Relaxed structures from a DFT study of an O vacancy near the interface of amorphous HfO2 on amorphous InGaZn4O7

They can include metastable forms and reference structures, such as a clean host or a free molecule. Learned potentials proposed many of the starting structures, and made any amorphous part.

A reaction's end (Ga11H2Hf40In11O156Zn44, charge +2), relaxed in r2SCAN:
264
Lattice="11 0 0 0 11 0 0 0 26.5684" pbc="T T T"
O 4.348 8.726 0.449
O 0.15 7.261 0.607
O 3.045 6.534 0.693
In 1.407 2.561 0.849
O 6.776 9.025 0.866
O 9.668 9.53 0.866
Zn 2.378 8.387 0.977
Zn 0.053 10.876 0.968
Zn 7.353 7.162 1.107
O 6.162 5.623 1.313
O 5.153 0.149 1.497
Zn 5.838 1.968 1.46
O 1.439 4.533 1.458
O 1.718 10.034 1.516
In 7.952 10.583 1.589
Zn 4.28 5.532 1.861
Zn 3.269 0.055 2.024
O 10.759 1.636 1.978
Zn 10.168 7.97 2.191
O 7.665 1.533 2.343
Zn 5.403 9.279 2.311
O 5.105 3.546 2.449
O 2.556 1.819 2.485
O 8.832 4.155 2.675
Zn 6.851 4.437 2.702
Ga 9.22 2.393 2.782
O 8.433 7.276 2.776
H 5.527 7.414 2.95
Zn 1.413 5.219 3.204
O 7.049 9.947 3.507
Zn 0.911 1.798 3.682
O 3.385 5.551 3.652
O 0.056 6.475 3.704
H 5.414 7.617 3.684
In 3.619 3.175 3.784
O 4.076 10.232 3.785
O 10.287 9.156 3.918
In 8.987 5.712 4.134
Zn 5.774 0.178 4.314
O 1.637 3.533 4.402
Zn 8.187 8.691 4.437
O 9.932 1.84 4.492
O 7.02 4.834 4.626
O 2.221 8.211 4.582
Zn 10.133 10.91 4.718
Ga 0.392 7.931 4.789
O 4.978 1.983 4.933
O 1.35 0.26 5.029
Ga 3.363 6.758 5.077
Ga 2.793 9.935 5.057
Zn 6.317 3.295 5.478
O 8.205 7.181 5.656
O 4.99 7.339 5.669
Zn 0.918 4.6 5.905
O 9.957 4.914 5.881
Zn 9.512 3.006 6.111
Zn 6.481 6.095 6.115
O 8.889 10.332 6.083
O 6.012 10.805 6.295
O 2.303 5.928 6.413
Ga 1.193 1.3 6.599
O 0.061 7.859 6.588
Zn 4.656 1.205 6.732
O 7.724 2.365 6.695
Zn 5.335 8.955 6.749
O 3.393 9.628 6.788
Ga 7.673 0.442 6.909
O 0.416 2.931 6.911
O 5.303 4.454 6.86
In 9.399 6.555 7.328
O 2.841 1.173 7.396
Zn 10.191 9.526 7.386
O 0.095 0.262 7.658
Zn 3.705 5.15 7.657
Zn 1.676 7.361 7.865
O 7.602 5.475 7.955
O 6.304 8.272 8.318
In 6.566 3.596 8.41
Ga 2.658 10.41 8.41
O 5.229 1.959 8.453
O 7.673 0.214 8.717
Zn 0.629 3.862 8.705
O 10.834 5.664 8.675
O 9.379 8.35 8.748
O 1.419 9.061 8.799
O 3.402 6.832 8.884
O 2.58 4.089 8.951
Zn 3.304 2.288 9.19
Ga 0.226 0.91 9.397
Zn 4.599 8.295 9.446
Zn 5.728 0.5 9.608
In 6.733 6.417 9.611
O 4.178 10.198 9.555
O 2.023 0.712 9.793
O 10.665 2.583 9.781
In 7.689 9.306 9.797
O 5.323 4.856 9.985
O 10.076 10.885 10.35
Zn 8.263 1.324 10.409
O 7.37 3.1 10.385
Ga 10.326 5.924 10.432
In 10.953 8.966 10.359
In 3.284 5.464 10.524
O 8.468 6.108 10.827
O 6.05 7.972 10.836
O 4.077 2.061 11.009
O 0.582 7.112 11.041
O 6.9 10.964 11.077
Zn 5.582 3.314 11.36
O 8.951 8.86 11.492
In 3.32 10.958 11.505
Zn 8.444 4.255 11.608
O 10.447 4.548 11.675
Zn 10.785 2.615 11.75
O 1.57 9.777 11.906
O 2.282 4.564 12.123
O 3.724 6.885 12.094
Zn 2.082 7.947 12.189
Zn 9.402 10.633 12.241
O 9.087 1.602 12.268
Zn 2.765 2.632 12.408
Zn 8.326 7.371 12.539
Ga 5.178 7.942 12.58
O 4.712 9.729 12.559
Zn 6.372 10.783 12.936
O 1.02 1.816 12.964
O 5.147 4.01 13.142
Zn 0.546 5.448 13.079
O 3.728 0.938 13.431
O 6.572 7.023 13.399
O 8.193 4.112 13.53
Zn 3.489 5.097 13.644
Zn 1.047 10.869 13.695
O 6.554 1.619 13.763
Ga 8.284 2.283 13.845
O 1.399 7.114 13.784
O 9.585 6.657 13.858
O 10.216 9.974 13.862
Zn 6.497 5.082 13.955
Zn 10.763 8.13 14.332
O 7.166 9.595 14.275
O 2.963 3.19 14.41
O 10.931 4.269 14.633
Zn 4.086 10.264 14.588
Hf 4.821 2.228 14.674
O 4.535 8.205 14.705
O 2.197 9.727 14.872
Hf 1.139 2.693 14.984
O 9.333 1.531 15.159
Hf 9.297 5.278 15.351
O 3.12 5.761 15.441
Hf 2.593 7.721 15.427
Hf 8.751 10.335 15.355
Hf 6.513 7.846 15.525
O 0.996 0.858 15.6
O 7.275 5.896 15.595
O 4.778 0.68 16.005
O 5.114 3.764 16.022
O 8.487 8.349 16.096
O 8.222 3.767 16.213
O 0.66 7.967 16.166
O 7.555 0.473 16.536
O 10.255 10.023 16.619
O 1.833 3.32 16.815
Hf 1.325 10.286 16.869
O 5.398 6.576 17.022
O 5.892 9.106 17.009
Hf 3.402 4.622 17.107
O 9.846 6.048 17.134
Hf 8.759 2.075 17.197
O 2.924 8.777 17.192
Hf 6.614 4.715 17.36
Hf 10.092 8.063 17.452
Hf 5.866 0.068 17.652
O 1.952 0.709 18.09
O 10.262 3.531 18.071
Hf 4.486 7.928 18.206
O 10.169 1.051 18.3
O 7.263 2.843 18.308
O 2.992 6.221 18.305
Hf 0.923 2.321 18.521
O 4.901 4.261 18.492
O 7.699 5.768 18.72
O 0.32 9.419 18.663
O 8.754 8.671 18.921
O 7.507 0.265 19.012
O 4.738 9.892 18.96
O 5.111 1.505 19.213
O 2.332 3.806 19.238
Hf 9.563 5.112 19.18
O 0.34 6.888 19.385
Hf 9.388 10.613 19.558
O 5.69 7.469 19.858
Hf 4.205 3.246 20.092
Hf 1.901 5.699 20.067
Hf 7.22 1.985 20.275
O 8.65 3.641 20.38
Hf 7.691 7.757 20.352
Hf 1.076 8.76 20.376
O 0.631 2.018 20.538
O 2.398 10.316 20.543
Hf 4.348 10.989 20.532
O 2.819 7.607 20.562
O 10.956 4.694 20.761
O 8.989 1.12 20.851
O 8.999 6.427 20.933
O 5.926 3.413 21.11
O 10.9 10.349 21.078
O 3.327 1.682 21.18
O 3.628 5.058 21.18
O 8.397 9.519 21.303
O 6.171 0.529 21.433
Hf 9.998 2.744 21.581
Hf 4.702 7.429 21.67
Hf 1.585 0.71 21.813
O 4.69 9.489 21.903
O 10.956 8.018 22.139
O 6.704 8.061 22.247
O 1.455 6.028 22.327
Hf 10.29 5.902 22.415
O 7.908 2.554 22.694
O 5.754 5.912 22.663
Hf 9.854 9.903 22.848
Hf 6.502 10.127 22.779
Hf 6.594 4.096 22.941
O 10.866 1.185 22.964
O 1.724 9.75 23.026
O 1.838 3.421 23.056
O 10.344 3.962 23.218
Hf 3.088 4.824 23.159
O 8.313 5.54 23.424
O 3.589 7.351 23.374
Hf 1.553 7.757 23.527
O 4.69 3.522 23.64
O 8.258 10.916 23.574
O 2.36 1.084 23.771
O 8.798 8.348 23.883
Hf 7.14 7.084 24.106
O 5.711 0.555 24.242
Hf 0.591 2.549 24.457
O 0.016 6.746 24.572
O 5.786 8.785 24.644
Hf 7.809 1.568 24.663
O 10.835 9.664 24.731
Hf 4.043 1.97 24.852
Zn 9.183 4.205 24.907
O 2.583 5.805 24.907
O 7.235 3.636 24.958
Hf 1.837 10.522 24.971
O 9.576 2.147 25.121
O 5.629 6.136 25.28
O 2.24 8.508 25.368
Hf 4.082 7.345 25.493
O 2.431 2.959 25.641
Hf 9.865 8.131 25.681
O 3.642 0.095 25.787
O 0.029 4.15 25.782
O 8.244 6.969 25.945
O 0.806 0.949 26.028
Hf 5.549 10.276 26.084
Zn 5.982 4.449 26.237
O 7.289 0.429 26.307
O 5.168 2.658 26.343
Hf 1.167 5.691 26.365

A reaction's end (Ga11H2Hf40In11O156Zn44, charge +2), relaxed in HSE06:
264
Lattice="11 0 0 0 11 0 0 0 26.5684" pbc="T T T"
O 4.357 8.666 0.239
O 0.083 7.209 0.567
O 2.975 6.579 0.655
In 1.5 2.512 0.82
O 6.82 8.957 0.79
Zn 2.399 8.454 0.866
O 9.7 9.512 0.854
Zn 0.086 10.869 0.984
Zn 7.375 7.081 1.083
O 6.125 5.589 1.347
Zn 5.942 1.775 1.384
O 1.368 4.484 1.399
O 5.159 10.963 1.509
O 1.739 10.025 1.563
In 7.963 10.498 1.555
O 10.867 1.632 1.989
Zn 4.416 6.278 1.972
Zn 3.307 0.003 2.137
Zn 10.179 7.953 2.166
O 7.828 1.398 2.328
Zn 5.5 9.095 2.289
O 2.635 1.828 2.447
O 5.439 3.198 2.588
O 8.874 4.114 2.693
Zn 6.895 4.407 2.698
Ga 9.302 2.358 2.759
O 8.463 7.229 2.771
H 4.869 7.722 2.93
Zn 1.462 5.181 3.125
O 7.019 9.875 3.512
O 3.449 5.551 3.571
Zn 1.005 1.818 3.687
In 3.747 3.19 3.653
O 0.118 6.452 3.709
O 10.277 9.142 3.924
O 3.995 10.414 3.955
In 9.041 5.682 4.119
Zn 5.761 0.145 4.34
O 1.765 3.546 4.357
Zn 8.229 8.661 4.402
O 10.001 1.862 4.49
O 7.078 4.864 4.643
O 2.222 8.235 4.579
H 5.396 7.69 4.671
Zn 10.151 10.926 4.717
Ga 0.394 7.926 4.778
O 4.981 2.035 5.003
Ga 3.306 6.745 4.963
O 1.305 0.246 5.073
Ga 2.754 9.953 5.156
Zn 6.344 3.314 5.445
O 5.027 7.396 5.52
O 8.263 7.18 5.677
Zn 0.979 4.577 5.846
O 10.013 4.92 5.87
Zn 9.549 3.01 6.093
O 8.887 10.385 6.081
Zn 6.639 6.034 6.207
O 2.371 5.938 6.341
O 5.991 10.823 6.347
Ga 1.195 1.285 6.633
O 0.118 7.9 6.593
Zn 4.667 1.298 6.749
O 7.747 2.387 6.717
Ga 7.667 0.47 6.92
O 0.481 2.941 6.899
O 5.362 4.533 6.89
Zn 5.287 9.058 6.949
O 3.308 9.448 6.877
In 9.474 6.558 7.331
O 2.857 1.066 7.386
Zn 10.161 9.556 7.37
Zn 3.713 5.167 7.65
O 0.083 0.282 7.693
Zn 1.862 7.573 7.747
O 7.652 5.5 7.998
In 6.592 3.628 8.424
O 6.232 8.236 8.384
O 5.226 2.016 8.486
Ga 2.678 10.431 8.485
O 7.649 0.21 8.723
Zn 0.629 3.867 8.7
O 10.752 5.604 8.706
O 9.358 8.379 8.734
O 3.424 6.842 8.797
O 1.424 9.119 8.871
O 2.591 4.109 8.962
Zn 3.316 2.319 9.229
Ga 0.249 0.919 9.426
Zn 5.74 0.526 9.618
In 6.755 6.453 9.635
O 4.197 10.215 9.609
Zn 4.543 8.266 9.717
O 2.05 0.776 9.811
O 10.678 2.588 9.792
In 7.681 9.333 9.834
O 5.338 4.919 10.022
In 10.884 8.967 10.312
Zn 8.28 1.35 10.422
O 7.372 3.126 10.387
Ga 10.318 5.931 10.448
O 10.078 10.911 10.36
In 3.29 5.533 10.489
O 8.473 6.105 10.852
O 6.236 8.035 10.906
O 4.078 2.108 11.049
O 0.544 7.155 11.028
O 6.928 0.013 11.09
Zn 5.577 3.364 11.37
In 3.337 0.014 11.549
O 8.983 8.882 11.492
Zn 8.473 4.263 11.619
O 3.757 7.33 11.58
O 10.492 4.569 11.691
Zn 10.778 2.631 11.757
O 1.571 9.901 11.945
Zn 2.036 8.042 12.122
O 2.417 4.71 12.181
O 9.094 1.627 12.293
Zn 9.44 10.651 12.251
Zn 2.772 2.703 12.429
Zn 8.311 7.392 12.528
Ga 5.188 8.021 12.602
O 4.758 9.816 12.594
O 1.039 1.888 12.971
Zn 6.417 10.832 12.951
Zn 0.561 5.491 13.094
O 5.159 4.018 13.184
O 6.548 7.024 13.398
O 3.734 0.982 13.456
O 8.209 4.122 13.536
O 1.454 7.163 13.726
Zn 1.056 10.891 13.708
O 6.571 1.64 13.808
Zn 3.506 4.988 13.819
Ga 8.297 2.301 13.872
O 9.585 6.673 13.862
O 10.213 9.992 13.881
Zn 6.523 5.095 13.958
Zn 10.768 8.141 14.316
O 7.188 9.593 14.273
O 2.948 3.172 14.452
O 10.938 4.301 14.639
O 4.516 8.155 14.614
Zn 4.084 10.287 14.59
Hf 4.827 2.229 14.702
O 2.214 9.746 14.9
Hf 1.105 2.695 14.997
O 9.338 1.554 15.185
Hf 9.293 5.289 15.358
Hf 2.581 7.733 15.41
Hf 8.757 10.331 15.379
O 3.067 5.769 15.512
Hf 6.525 7.852 15.513
O 0.978 0.855 15.59
O 7.28 5.908 15.6
O 4.78 0.685 16.015
O 5.078 3.784 16.046
O 0.648 7.94 16.131
O 8.482 8.353 16.11
O 8.202 3.78 16.217
O 7.555 0.473 16.544
O 10.265 10.002 16.621
O 1.794 3.319 16.819
Hf 1.326 10.288 16.872
O 5.401 6.589 17.003
O 5.857 9.115 16.965
O 9.832 6.043 17.146
Hf 8.742 2.089 17.213
Hf 3.362 4.616 17.176
O 2.917 8.762 17.179
Hf 6.593 4.721 17.362
Hf 10.111 8.052 17.464
Hf 5.863 0.07 17.658
O 1.941 0.718 18.075
O 10.236 3.518 18.063
Hf 4.489 7.928 18.182
O 10.149 1.041 18.297
O 7.242 2.856 18.312
O 2.998 6.234 18.351
Hf 0.898 2.315 18.515
O 4.891 4.264 18.507
O 0.345 9.401 18.64
O 7.675 5.795 18.731
O 8.762 8.669 18.924
O 7.491 0.275 19.01
O 4.75 9.881 18.955
O 5.101 1.493 19.212
O 2.328 3.814 19.2
Hf 9.534 5.098 19.186
O 0.328 6.887 19.367
Hf 9.36 10.613 19.56
O 5.649 7.441 19.844
Hf 4.188 3.233 20.096
Hf 1.865 5.697 20.085
Hf 7.193 1.978 20.294
Hf 7.666 7.713 20.311
O 8.635 3.624 20.376
Hf 1.063 8.763 20.375
O 0.612 2.012 20.521
O 2.391 10.312 20.541
Hf 4.347 10.972 20.535
O 2.76 7.58 20.635
O 10.934 4.687 20.739
O 8.965 1.113 20.853
O 8.982 6.407 20.917
O 5.9 3.41 21.109
O 10.869 10.338 21.052
O 3.316 1.667 21.154
O 3.576 5.003 21.195
O 8.349 9.515 21.297
O 6.151 0.514 21.432
Hf 9.986 2.728 21.57
Hf 4.689 7.399 21.671
Hf 1.571 0.714 21.801
O 4.705 9.454 21.879
O 10.934 7.994 22.1
O 6.707 7.994 22.186
O 1.409 5.974 22.331
Hf 10.243 5.883 22.421
O 7.852 2.534 22.688
O 5.713 5.896 22.688
Hf 6.545 10.057 22.732
Hf 9.848 9.882 22.835
O 10.845 1.158 22.95
O 1.743 3.324 22.98
Hf 6.544 4.076 22.958
O 1.655 9.733 22.981
Hf 2.986 4.721 23.146
O 10.289 3.943 23.192
O 8.273 5.502 23.404
O 3.555 7.347 23.361
Hf 1.522 7.737 23.477
O 4.628 3.486 23.623
O 8.251 10.885 23.581
O 2.382 1.034 23.73
O 8.793 8.311 23.843
Hf 7.124 7.066 24.099
O 5.707 0.557 24.233
Hf 0.526 2.526 24.462
O 10.989 6.737 24.522
O 5.893 8.811 24.531
Hf 7.759 1.538 24.645
O 10.802 9.658 24.71
Hf 4.047 1.909 24.839
Zn 9.118 4.18 24.892
O 2.542 5.745 24.88
Hf 1.816 10.504 24.919
O 7.162 3.6 24.964
O 9.529 2.132 25.109
O 5.625 6.127 25.298
O 2.173 8.488 25.314
Hf 4.015 7.252 25.424
O 2.392 2.936 25.568
Hf 9.854 8.11 25.648
O 10.979 4.155 25.716
O 3.626 0.045 25.752
O 8.253 6.921 25.91
O 0.801 0.925 26.002
Hf 5.537 10.214 26.038
O 7.231 0.448 26.334
Zn 5.882 4.405 26.287
Hf 1.121 5.661 26.345
O 5.091 2.607 26.373

A reaction's end (Ga11H2Hf40In11O156Zn44, charge +2), relaxed in HSE06:
264
Lattice="11 0 0 0 11 0 0 0 26.5684" pbc="T T T"
O 4.352 8.713 0.416
O 0.141 7.255 0.593
O 3.04 6.529 0.668
In 1.427 2.558 0.836
Zn 2.387 8.395 0.94
O 6.772 9.021 0.87
O 9.67 9.534 0.865
Zn 0.063 10.881 0.96
Zn 7.356 7.152 1.095
O 6.161 5.614 1.301
Zn 5.845 1.95 1.442
O 1.427 4.526 1.432
O 5.143 0.135 1.481
O 1.722 10.029 1.504
In 7.953 10.577 1.563
Zn 4.288 5.548 1.848
Zn 3.264 0.05 2.038
O 10.783 1.649 1.963
Zn 10.169 7.966 2.188
O 7.702 1.521 2.291
Zn 5.427 9.3 2.322
O 5.122 3.524 2.444
O 2.566 1.825 2.468
O 8.829 4.147 2.686
Zn 6.85 4.44 2.705
Ga 9.236 2.391 2.756
O 8.44 7.258 2.772
H 5.539 7.423 2.964
Zn 1.426 5.216 3.177
O 7.055 9.957 3.502
O 3.396 5.557 3.62
Zn 0.923 1.807 3.675
O 0.063 6.463 3.71
H 5.417 7.633 3.694
In 3.636 3.161 3.763
O 4.064 10.24 3.803
O 10.288 9.146 3.925
In 8.993 5.702 4.133
Zn 5.762 0.146 4.361
O 1.667 3.534 4.378
Zn 8.193 8.672 4.406
O 9.94 1.838 4.465
O 7.023 4.843 4.624
O 2.218 8.211 4.576
Zn 10.126 10.911 4.714
Ga 0.393 7.919 4.79
O 4.982 2.001 4.937
O 1.357 0.263 5.028
Ga 3.372 6.756 5.044
Ga 2.783 9.928 5.072
Zn 6.329 3.308 5.498
O 4.99 7.345 5.649
O 8.23 7.175 5.651
Zn 0.922 4.59 5.879
O 9.958 4.903 5.868
Zn 9.52 2.991 6.098
Zn 6.482 6.103 6.109
O 8.874 10.361 6.077
O 5.981 10.801 6.331
O 2.307 5.924 6.357
Ga 1.205 1.285 6.604
O 0.075 7.869 6.592
Zn 4.669 1.257 6.744
O 7.726 2.361 6.695
Zn 5.272 8.923 6.834
O 3.332 9.574 6.813
Ga 7.649 0.446 6.913
O 0.435 2.92 6.894
O 5.302 4.45 6.874
In 9.404 6.541 7.319
O 2.855 1.147 7.388
Zn 10.157 9.533 7.361
Zn 3.687 5.169 7.633
O 0.103 0.256 7.655
Zn 1.772 7.474 7.785
O 7.582 5.503 7.959
In 6.549 3.639 8.433
O 6.227 8.273 8.399
Ga 2.671 10.426 8.441
O 5.231 1.991 8.477
O 7.657 0.207 8.715
Zn 0.614 3.861 8.694
O 10.745 5.613 8.681
O 9.347 8.363 8.728
O 3.404 6.83 8.799
O 1.429 9.091 8.838
O 2.568 4.107 8.966
Zn 3.302 2.312 9.2
Ga 0.24 0.909 9.389
Zn 5.734 0.492 9.589
In 6.736 6.464 9.611
O 4.175 10.211 9.6
Zn 4.537 8.269 9.68
O 2.034 0.751 9.784
O 10.662 2.574 9.775
In 7.676 9.326 9.821
O 5.329 4.914 10.014
In 10.888 8.96 10.291
O 10.08 10.897 10.334
Zn 8.264 1.349 10.405
O 7.359 3.125 10.386
Ga 10.31 5.932 10.429
In 3.282 5.524 10.485
O 8.464 6.104 10.829
O 6.227 8.027 10.909
O 4.052 2.112 11.032
O 0.544 7.148 11.014
O 6.918 0.006 11.076
Zn 5.563 3.352 11.362
In 3.331 0.01 11.525
O 8.983 8.878 11.481
Zn 8.466 4.265 11.602
O 3.749 7.316 11.583
Zn 10.776 2.624 11.738
O 10.489 4.566 11.67
O 1.569 9.899 11.943
Zn 2.036 8.04 12.115
O 2.409 4.709 12.186
Zn 9.448 10.646 12.228
O 9.093 1.618 12.272
Zn 2.764 2.7 12.423
Zn 8.303 7.388 12.51
Ga 5.186 8.016 12.582
O 4.747 9.811 12.591
Zn 6.411 10.826 12.935
O 1.029 1.893 12.971
Zn 0.57 5.485 13.073
O 5.16 4.014 13.179
O 3.736 0.986 13.443
O 6.543 7.024 13.397
O 8.215 4.122 13.525
O 1.453 7.164 13.725
Zn 1.061 10.894 13.702
O 6.575 1.637 13.796
Ga 8.3 2.299 13.848
Zn 3.508 4.989 13.816
Zn 6.529 5.093 13.945
O 9.582 6.677 13.85
O 10.216 9.996 13.87
Zn 10.771 8.143 14.298
O 7.18 9.596 14.269
O 2.95 3.172 14.452
O 10.947 4.309 14.636
O 4.516 8.156 14.622
Zn 4.088 10.288 14.575
Hf 4.831 2.226 14.69
O 2.22 9.754 14.904
Hf 1.109 2.7 14.995
O 9.341 1.557 15.165
Hf 9.302 5.299 15.349
Hf 2.586 7.737 15.407
Hf 8.756 10.337 15.357
O 3.073 5.771 15.514
Hf 6.52 7.85 15.502
O 0.979 0.86 15.591
O 7.285 5.908 15.592
O 4.792 0.683 16.006
O 5.083 3.78 16.04
O 0.649 7.969 16.127
O 8.486 8.357 16.092
O 8.223 3.786 16.214
O 7.568 0.478 16.539
O 10.256 10.022 16.618
O 1.806 3.319 16.823
Hf 1.324 10.29 16.865
O 5.413 6.587 17.008
O 5.866 9.115 16.962
O 9.85 6.056 17.141
Hf 8.766 2.09 17.193
Hf 3.38 4.61 17.168
O 2.921 8.753 17.186
Hf 6.607 4.717 17.352
Hf 10.093 8.07 17.438
Hf 5.878 0.067 17.647
O 1.947 0.714 18.077
O 10.256 3.526 18.062
Hf 4.5 7.928 18.187
O 10.165 1.054 18.298
O 7.26 2.836 18.297
O 3.021 6.226 18.352
Hf 0.914 2.317 18.519
O 4.909 4.255 18.506
O 0.322 9.411 18.649
O 7.691 5.763 18.719
O 8.756 8.664 18.909
O 4.755 9.885 18.947
O 7.506 0.252 19.011
O 5.116 1.496 19.21
O 2.349 3.811 19.212
Hf 9.544 5.096 19.182
O 0.374 6.902 19.407
Hf 9.388 10.606 19.552
O 5.69 7.476 19.855
Hf 4.21 3.238 20.1
Hf 1.907 5.701 20.085
Hf 7.218 1.972 20.266
Hf 7.696 7.751 20.342
O 8.65 3.625 20.37
Hf 1.079 8.753 20.37
O 0.634 2.018 20.533
O 2.405 10.31 20.535
Hf 4.353 10.979 20.52
O 2.808 7.598 20.615
O 10.952 4.691 20.745
O 8.988 1.111 20.841
O 9.004 6.419 20.917
O 5.931 3.398 21.108
O 10.904 10.341 21.067
O 3.33 1.667 21.165
O 3.623 5.027 21.187
O 8.415 9.504 21.285
O 6.168 0.519 21.425
Hf 9.996 2.729 21.576
Hf 4.712 7.432 21.669
Hf 1.586 0.701 21.802
O 4.695 9.485 21.898
O 10.967 8.007 22.131
O 6.713 8.063 22.235
O 1.452 6.005 22.329
Hf 10.292 5.893 22.402
O 5.771 5.913 22.65
O 7.909 2.546 22.685
Hf 9.857 9.884 22.835
Hf 6.498 10.124 22.779
O 10.873 1.184 22.948
Hf 6.599 4.092 22.931
O 1.713 9.743 23.014
O 1.839 3.404 23.053
O 10.345 3.955 23.197
Hf 3.081 4.806 23.16
O 8.32 5.535 23.413
O 3.598 7.337 23.371
Hf 1.563 7.746 23.51
O 4.692 3.52 23.633
O 8.26 10.902 23.559
O 2.364 1.072 23.754
O 8.813 8.336 23.867
Hf 7.148 7.084 24.093
O 5.718 0.551 24.229
Hf 0.592 2.541 24.45
Hf 7.811 1.554 24.647
O 0.025 6.749 24.561
O 5.807 8.787 24.624
O 10.835 9.665 24.724
Hf 4.046 1.959 24.839
O 7.237 3.623 24.938
Zn 9.186 4.189 24.885
O 2.58 5.802 24.895
Hf 1.838 10.517 24.95
O 9.576 2.141 25.106
O 5.638 6.138 25.265
O 2.242 8.504 25.345
Hf 4.08 7.33 25.478
O 2.437 2.946 25.629
Hf 9.875 8.131 25.668
O 3.648 0.084 25.757
O 0.034 4.147 25.756
O 8.249 6.982 25.932
O 0.816 0.948 26.013
Hf 5.546 10.262 26.077
Zn 5.984 4.441 26.216
O 7.288 0.409 26.286
O 5.17 2.648 26.326
Hf 1.161 5.688 26.348
